Relaxed surfaces of Sc2SbSe (Pnma)

Miller indices refer to the conventional cell with roughly a = 6.9 Å, b = 4.0 Å, c = 13.6 Å. A slab's termination, or an adsorbate's site, needn't be the most stable one. Unless it was free, the lattice is the bulk crystal's, which may come from another functional.

A (114) slab (20 Sb, 40 Sc and 20 Se atoms), relaxed in r2SCAN:
80
Lattice="7.9394 0 0 0.2416 19.4227 0 0 0 28.3123" pbc="T T F"
Se 3.042 18.445 7.537
Sb 3.335 13.074 8.288
Sc 3.217 15.947 8.513
Sc 1.86 1.298 8.586
Sb 4.137 2.89 8.698
Se 0.059 3.137 8.892
Se 0.145 6.762 9.281
Sc 3.422 10.386 9.338
Sc 2.088 4.869 9.45
Sc 6.053 4.967 9.423
Sc 4.612 19.17 9.524
Sb 4.049 7.28 9.654
Se 1.065 15.956 9.927
Sc 6.571 8.608 10.376
Sb 5.3 16.458 10.354
Sc 1.513 13.393 10.63
Sc 4.949 13.475 10.648
Sb 1.03 10.476 10.734
Sc 7.729 18.012 11.023
Se 5.19 10.816 11.108
Sb 2.029 0.238 11.235
Se 5.985 0.691 11.432
Sc 1.578 7.652 11.481
Sc 0.102 2.469 11.588
Sc 3.959 2.528 11.678
Se 6.038 4.261 11.924
Sc 2.733 16.71 11.951
Se 7.176 13.608 12.183
Sb 1.996 4.735 12.3
Sc 4.508 6.317 12.527
Sc 3.084 10.965 12.913
Sb 3.25 13.967 12.901
Sc 7.149 10.989 12.977
Sb 7.019 7.959 13.139
Sc 5.744 15.665 13.258
Se 3.078 8.332 13.555
Sb 0.296 17.198 13.715
Sc 7.489 5.174 14.002
Se 4.177 17.618 14.028
Sc 6.231 19.394 14.103
Sc 1.95 0.029 14.21
Se 4.004 1.804 14.284
Sc 0.692 14.249 14.31
Sb 7.885 2.225 14.598
Se 5.103 11.09 14.757
Sc 2.437 3.758 15.055
Sb 1.161 11.463 15.173
Sc 1.032 8.434 15.335
Sb 4.931 5.456 15.412
Sc 5.097 8.458 15.4
Sc 3.673 13.106 15.785
Sb 6.184 14.688 16.012
Se 1.005 5.814 16.129
Sc 5.448 2.713 16.361
Se 2.143 15.162 16.388
Sc 4.222 16.895 16.634
Sc 8.079 16.954 16.724
Sc 6.603 11.771 16.831
Se 2.196 18.731 16.881
Sb 6.152 19.185 17.077
Se 2.991 8.607 17.204
Sc 0.452 1.411 17.289
Sb 7.151 8.947 17.578
Sc 3.232 5.948 17.664
Sc 6.668 6.03 17.683
Sc 1.61 10.814 17.936
Sb 2.881 2.965 17.958
Se 7.116 3.467 18.385
Sb 4.132 12.143 18.658
Sc 3.569 0.252 18.788
Sc 2.128 14.456 18.889
Sc 6.093 14.554 18.862
Sc 4.759 9.036 18.975
Se 8.036 12.661 19.032
Se 8.122 16.286 19.42
Sb 4.044 16.532 19.614
Sc 6.321 18.125 19.726
Sc 4.964 3.476 19.799
Sb 4.846 6.349 20.024
Se 5.139 0.977 20.776

A (111) slab (16 Sb, 32 Sc and 16 Se atoms), relaxed in r2SCAN:
64
Lattice="7.9394 0 0 2.0452 14.0149 0 0 0 30.6056" pbc="T T F"
Sc 1.393 5.191 8.024
Sb 6.923 6.317 8.657
Se 3.131 6.886 8.684
Sc 4.506 4.56 9.324
Se 5.985 2.375 9.367
Sb 2.005 2.929 9.554
Sc 8.949 7.635 10.385
Sc 5.094 7.724 10.446
Sc 7.913 0.836 10.519
Sc 3.974 0.896 10.467
Sc 7.415 4.227 10.822
Sb 4.036 12.787 10.839
Se 7.939 13.165 10.944
Se 3 8.949 11.617
Sc 9.573 11.284 11.579
Sb 7.093 9.457 11.729
Sb 4.932 5.349 12.063
Se 0.997 5.862 12.272
Sc 2.437 3.659 12.496
Sc 4.618 10.557 12.93
Se 3.971 1.605 12.959
Sb 7.868 2.203 13.041
Sc 6.903 7.005 13.613
Sc 8.032 13.949 13.62
Sc 3.942 14.008 13.612
Sc 3.045 7.01 13.659
Sc 5.408 3.454 14.245
Sb 2.091 11.843 14.317
Se 5.963 12.367 14.384
Sc 7.518 10.295 14.69
Se 8.931 8.057 15.06
Sb 5.027 8.627 15.198
Sb 2.912 4.528 15.408
Se 6.947 5.098 15.546
Sc 0.422 2.86 15.915
Se 1.976 0.787 16.222
Sb 5.849 1.312 16.289
Sc 2.531 9.7 16.361
Sc 4.895 6.145 16.947
Sc 1.036 6.15 16.992
Sc 1.952 13.221 16.986
Sc 6.043 13.161 16.994
Sb 8.011 10.952 17.565
Se 3.968 11.549 17.646
Sc 3.321 2.597 17.676
Sc 5.502 9.496 18.11
Se 6.942 7.293 18.334
Sb 3.007 7.806 18.543
Sb 0.846 3.697 18.877
Sc 6.305 1.871 19.026
Se 4.939 4.205 18.989
Se 2.046 14.005 19.662
Sb 3.904 0.368 19.767
Sc 8.464 8.928 19.784
Sc 3.965 12.259 20.138
Sc 7.965 12.319 20.086
Sc 2.846 5.431 20.16
Sc 6.93 5.519 20.221
Sb 5.934 10.226 21.051
Se 1.955 10.78 21.239
Sc 3.433 8.595 21.281
Se 4.808 6.269 21.922
Sb 1.017 6.838 21.949
Sc 6.546 7.963 22.581

A (101) slab (8 Sb, 16 Sc and 8 Se atoms), relaxed in r2SCAN:
32
Lattice="4.0296 0 0 0 15.2039 0 0 0 27.3341" pbc="T T F"
Se 3.022 0.14 7.378
Sc 3.022 2.454 8.494
Se 3.022 5.121 8.578
Sc 1.007 14.792 9.066
Sb 3.022 8.971 9.193
Sc 1.007 6.84 9.37
Sc 1.007 10.846 10.062
Sb 1.007 2.156 10.462
Sb 3.022 13.136 10.669
Sc 3.022 4.305 11.197
Sc 3.022 0.699 12.082
Sc 3.022 8.352 12.117
Sb 1.007 6.159 12.212
Se 1.007 10.128 12.526
Sc 1.007 12.79 12.876
Se 3.022 3.039 13.577
Se 1.007 0.039 13.757
Sc 3.022 5.492 14.458
Se 3.022 8.153 14.808
Sb 3.022 12.123 15.122
Sc 1.007 9.929 15.217
Sc 1.007 2.379 15.252
Sc 1.007 13.977 16.137
Sb 1.007 5.145 16.665
Sb 3.022 0.922 16.872
Sc 3.022 7.435 17.272
Sc 3.022 11.441 17.964
Sb 1.007 9.311 18.141
Sc 3.022 3.49 18.268
Sc 1.007 0.624 18.84
Se 1.007 13.161 18.756
Se 1.007 2.937 19.956

A (013) slab (16 Sb, 32 Sc and 16 Se atoms), relaxed in r2SCAN:
64
Lattice="6.8407 0 0 0 18.1797 0 0 0 26.6204" pbc="T T F"
Se 2.745 5.588 7.413
Se 0.675 14.678 7.413
Sb 0.663 0.621 8.173
Sb 2.757 9.711 8.173
Sc 1.489 3.443 8.294
Sc 1.931 12.532 8.294
Sc 1.148 7.094 8.84
Sc 2.273 16.183 8.84
Sc 4.297 7.23 8.89
Sc 5.964 16.32 8.89
Sb 6.129 4.851 9.307
Sb 4.132 13.941 9.307
Sc 5.392 1.934 9.714
Sc 4.869 11.024 9.714
Se 6.205 8.713 10.005
Se 4.056 17.803 10.005
Se 2.964 3.023 10.406
Se 0.456 12.113 10.406
Sc 1.703 0.703 11.02
Sc 1.717 9.793 11.02
Sb 2.75 6.975 11.305
Sb 0.67 16.065 11.305
Sc 1.11 4.461 11.734
Sc 2.311 13.551 11.734
Sc 4.543 4.643 11.858
Sc 5.718 13.733 11.858
Sb 6.251 2.139 12.412
Sb 4.01 11.229 12.412
Sc 5.09 8.405 12.5
Sc 5.171 17.495 12.5
Se 6.3 6.046 13.173
Se 3.961 15.136 13.173
Se 2.88 0.364 13.447
Se 0.541 9.454 13.447
Sc 1.751 7.095 14.12
Sc 1.669 16.185 14.12
Sb 2.83 4.271 14.208
Sb 0.59 13.361 14.208
Sc 1.123 1.767 14.763
Sc 2.297 10.857 14.763
Sc 4.53 1.949 14.886
Sc 5.731 11.039 14.886
Sb 4.09 8.525 15.315
Sb 6.171 17.615 15.315
Sc 5.124 5.707 15.6
Sc 5.137 14.797 15.6
Se 6.385 3.387 16.215
Se 3.876 12.477 16.215
Se 0.636 6.787 16.615
Se 2.785 15.877 16.615
Sc 1.972 4.476 16.906
Sc 1.448 13.566 16.906
Sb 2.708 1.559 17.313
Sb 0.712 10.649 17.313
Sc 2.544 8.27 17.731
Sc 0.876 17.36 17.731
Sc 5.693 8.407 17.78
Sc 4.568 17.497 17.78
Sc 4.909 2.968 18.326
Sc 5.352 12.058 18.326
Sb 4.083 5.789 18.447
Sb 6.178 14.879 18.447
Se 6.165 0.823 19.207
Se 4.096 9.913 19.207

A (210) slab (16 Sb, 32 Sc and 16 Se atoms), relaxed in r2SCAN:
64
Lattice="10.571 0 0 0 13.578 0 0 0 24.9954" pbc="T T F"
Sb 3.294 1.98 7.42
Sb 8.58 4.809 7.42
Sc 5.912 3.301 7.744
Sc 0.626 3.488 7.744
Se 4.382 8.063 8.157
Se 9.668 12.304 8.157
Sc 1.333 0.017 8.387
Sc 6.619 6.772 8.387
Se 7.131 1.325 8.697
Se 1.846 5.464 8.697
Sc 4.78 0.211 9.376
Sc 10.065 6.578 9.376
Sb 8.1 8.79 9.654
Sb 2.814 11.577 9.654
Sc 5.296 9.864 9.779
Sc 0.01 10.503 9.779
Sc 2.921 3.378 10.097
Sc 8.206 3.411 10.097
Sb 0.298 1.985 10.178
Sb 5.584 4.804 10.178
Sc 3.417 6.863 10.411
Sc 8.702 13.504 10.411
Se 1.084 8.219 10.81
Se 6.37 12.148 10.81
Se 4.074 1.467 11.528
Se 9.36 5.322 11.528
Sc 1.835 0.034 11.881
Sc 7.12 6.755 11.881
Sc 2.32 10.051 12.216
Sc 7.605 10.316 12.216
Sb 4.941 8.651 12.354
Sb 10.226 11.716 12.354
Sb 7.844 1.862 12.641
Sb 2.558 4.927 12.641
Sc 10.465 3.262 12.779
Sc 5.179 3.527 12.779
Sc 0.379 6.823 13.115
Sc 5.664 13.544 13.115
Se 8.71 8.256 13.467
Se 3.425 12.111 13.467
Se 1.129 1.43 14.186
Se 6.414 5.359 14.186
Sc 9.368 0.074 14.585
Sc 4.082 6.715 14.585
Sb 1.915 8.774 14.817
Sb 7.201 11.593 14.817
Sc 4.578 10.2 14.898
Sc 9.864 10.167 14.898
Sc 7.489 3.075 15.216
Sc 2.203 3.714 15.216
Sb 4.685 2.001 15.342
Sb 9.97 4.788 15.342
Sc 8.005 7 15.62
Sc 2.719 13.367 15.62
Se 5.653 8.114 16.299
Se 0.367 12.253 16.299
Sc 0.88 6.806 16.608
Sc 6.166 13.561 16.608
Se 8.402 1.274 16.839
Se 3.116 5.515 16.839
Sc 6.873 10.09 17.251
Sc 1.587 10.277 17.251
Sb 9.49 8.769 17.575
Sb 4.205 11.598 17.575

A (102) slab (12 Sb, 24 Sc and 12 Se atoms), relaxed in r2SCAN:
48
Lattice="4.0296 0 0 0 19.2755 0 0 0 28.2133" pbc="T T F"
Sb 3.022 3.256 7.525
Sc 1.007 5.401 7.782
Sb 3.022 7.739 7.769
Se 3.022 18.558 8.105
Sc 1.007 1.215 8.284
Sc 3.022 10.634 8.293
Se 3.022 13.36 8.335
Sc 3.022 15.948 8.848
Se 1.007 10.627 9.884
Sc 1.007 7.968 9.957
Sc 1.007 13.31 10.299
Se 1.007 5.33 10.356
Sc 3.022 3.524 10.476
Sb 1.007 16.267 10.809
Sc 3.022 18.574 10.833
Sb 1.007 1.424 11.185
Sb 3.022 8.137 12.263
Sc 1.007 10.313 12.536
Sb 3.022 12.599 12.523
Sc 3.022 15.539 12.861
Sc 1.007 6.035 12.987
Se 3.022 4.2 13.087
Sc 3.022 1.54 13.504
Se 3.022 18.207 13.519
Sc 1.007 12.88 14.709
Se 1.007 15.488 14.694
Se 1.007 10.22 15.126
Sc 3.022 8.385 15.226
Sc 1.007 18.156 15.352
Sb 1.007 1.821 15.69
Sc 3.022 4.107 15.678
Sb 1.007 6.283 15.951
Sb 3.022 12.996 17.028
Sc 1.007 15.121 17.381
Sb 3.022 17.428 17.404
Sc 1.007 10.896 17.737
Sc 3.022 1.11 17.914
Se 3.022 9.09 17.857
Se 3.022 3.793 18.329
Sc 3.022 6.452 18.257
Sc 1.007 17.748 19.365
Se 1.007 1.06 19.879
Sc 1.007 3.786 19.92
Sc 3.022 13.205 19.93
Se 1.007 15.138 20.109
Sb 1.007 6.681 20.444
Sc 3.022 9.019 20.431
Sb 1.007 11.164 20.689

A (115) slab (20 Sb, 40 Sc and 20 Se atoms), relaxed in r2SCAN:
80
Lattice="7.9394 0 0 2.2869 22.0394 0 0 0 28.427" pbc="T T F"
Se 3.089 0.444 7.206
Sc 1.956 2.135 8.851
Sc 4.811 20.651 8.875
Sb 4.213 3.701 9.172
Sc 4.751 0.736 9.381
Se 8.016 3.81 9.364
Se 3.078 18.876 9.585
Sb 3.384 13.532 9.798
Sb 7.186 19.81 10.035
Sc 2.117 5.447 10.145
Sc 6.135 5.576 10.147
Se 8.153 7.354 10.104
Sc 3.284 16.3 10.339
Sb 4.079 7.76 10.6
Sc 3.444 10.78 10.591
Sc 9.744 20.952 10.891
Sb 2.077 0.509 11.197
Sc 6.599 9.046 11.341
Se 9.005 16.283 11.648
Se 6.041 1.007 11.665
Sc 4.701 19.465 11.799
Sc 8.1 2.755 11.938
Sc 4.006 2.805 12.042
Sb 8.972 10.804 11.956
Sc 1.495 13.689 12.14
Sc 4.964 13.747 12.218
Sb 5.288 16.691 12.291
Sc 1.616 7.936 12.431
Se 5.187 11.071 12.412
Se 6.076 4.501 12.514
Sc 7.707 18.377 12.745
Sb 2.031 4.9 12.953
Sc 4.495 6.443 13.344
Sb 2.273 19.862 13.508
Se 7.19 13.736 13.76
Sc 2.679 16.85 13.765
Se 6.235 20.259 13.872
Sb 7.028 8.012 13.971
Sc 1.947 0.005 14.215
Sc 3.048 10.983 14.173
Sc 8.279 22.034 14.212
Sc 7.178 11.057 14.254
Sb 3.198 14.027 14.456
Se 3.991 1.78 14.555
Sc 7.547 5.189 14.662
Se 3.036 8.303 14.667
Sb 7.954 2.177 14.919
Sc 5.732 15.596 15.083
Sb 8.196 17.139 15.474
Sc 2.52 3.663 15.682
Se 4.15 17.538 15.913
Se 5.039 10.969 16.015
Sc 8.61 14.103 15.996
Sb 4.938 5.348 16.136
Sc 5.263 8.293 16.209
Sc 8.731 8.35 16.287
Sc 6.22 19.234 16.385
Sb 1.254 11.236 16.471
Sc 2.127 19.284 16.489
Sc 5.525 2.574 16.628
Se 1.222 5.757 16.779
Se 4.185 21.033 16.762
Sc 3.627 12.993 17.086
Sb 8.149 21.53 17.23
Sc 0.482 1.087 17.536
Sc 6.782 11.259 17.836
Sb 6.147 14.279 17.827
Sc 6.942 5.739 18.088
Se 2.073 14.685 18.323
Sc 4.091 16.463 18.28
Sc 8.109 16.592 18.282
Sb 3.04 2.229 18.392
Sb 6.842 8.507 18.629
Se 7.148 3.163 18.842
Sc 5.476 21.303 19.046
Se 2.211 18.229 19.063
Sb 6.013 18.338 19.255
Sc 5.415 1.389 19.552
Sc 8.27 19.905 19.576
Se 7.137 21.595 21.221

A (122) slab (24 Sb, 48 Sc and 24 Se atoms), relaxed in r2SCAN:
96
Lattice="14.1633 0 0 -1.1465 14.2164 0 0 0 27.4712" pbc="T T F"
Sb 6.049 2.903 7.593
Sc 4.183 8.281 8.069
Se 2.066 3.102 8.274
Se 6.129 6.718 8.412
Sc 4.053 4.886 8.599
Sb 11.977 12.931 8.717
Sc 0.564 1.019 9.007
Sc 7.692 1.049 8.962
Sb 4.934 10.598 9.304
Sb 2.088 6.995 9.408
Se 8.074 13.106 9.358
Sc 4.149 1.883 9.553
Sc 7.2 4.575 9.71
Se 12.889 2.6 9.836
Sc 0.331 4.684 9.797
Sc 11.255 0.593 9.949
Se 0.983 10.712 10.058
Se 5.877 0.139 10.51
Sb 12.093 6.159 10.549
Sc 6.555 8.441 10.548
Sc 2.852 12.472 10.458
Sc 10.011 11.702 10.556
Sb 9.214 2.663 10.673
Sc -0.286 8.417 10.668
Sb 2.175 0.475 11.311
Sb 4.848 4.044 11.305
Sc 3 9.334 11.251
Sc -0.815 12.326 11.276
Sc 6.278 12.266 11.317
Se 8.126 6.448 11.417
Se 11.929 10.043 11.52
Sc 10.228 8.095 11.688
Se 1.039 4.176 12.243
Sc 2.821 6.058 12.247
Sc 13.798 1.906 12.379
Sc 6.735 1.965 12.4
Sc 9.992 4.873 12.412
Se 4.814 7.787 12.374
Sb 8.131 10.196 12.376
Sb 10.877 13.749 12.488
Sb 3.778 11.594 13.054
Sc 3.061 2.768 13.249
Sb 1.008 8.152 13.195
Sc 6.214 5.677 13.315
Sc 13.314 5.783 13.307
Se 6.974 14.057 13.267
Sc 10.108 1.631 13.446
Se 11.964 3.461 13.589
Se -0.093 11.805 13.882
Sc 1.762 13.635 14.025
Se 4.896 1.209 14.205
Sc 12.719 9.483 14.164
Sc 5.656 9.589 14.156
Sc 8.81 12.498 14.222
Sb 10.862 7.114 14.276
Sb 8.093 3.673 14.417
Sb 0.994 1.517 14.983
Sb 3.74 5.07 15.095
Se 7.057 7.479 15.097
Sc 1.879 10.393 15.059
Sc 5.136 13.301 15.072
Sc 12.235 13.36 15.092
Sc 9.05 9.208 15.225
Se 10.831 11.091 15.228
Sc 1.642 7.171 15.783
Se -0.058 5.223 15.951
Se 3.744 8.818 16.054
Sb 10.842 0.575 16.16
Sc 12.685 2.94 16.195
Sc 5.592 3 16.154
Sc 8.87 5.932 16.22
Sb 7.023 11.222 16.167
Sc 12.156 6.85 16.803
Sb 2.656 12.603 16.798
Sc 1.86 3.564 16.915
Sc 5.316 6.826 16.923
Sb -0.223 9.107 16.923
Se 7.14 0.91 16.961
Sc 9.018 2.795 17.013
Se 10.887 4.554 17.414
Sc 1.762 0.457 17.522
Se -1.019 12.666 17.635
Sc 11.54 10.582 17.674
Sc 4.671 10.691 17.761
Sc 7.722 13.383 17.918
Se 3.797 2.16 18.113
Sb 9.782 8.271 18.063
Sb 6.937 4.669 18.167
Sc 5.325 0 18.51
Sc 12.453 0.031 18.464
Sb -0.107 2.335 18.754
Sc 7.817 10.38 18.873
Se 5.741 8.549 19.06
Se 9.804 12.164 19.198
Sc 7.687 6.985 19.402
Sb 5.821 12.363 19.879
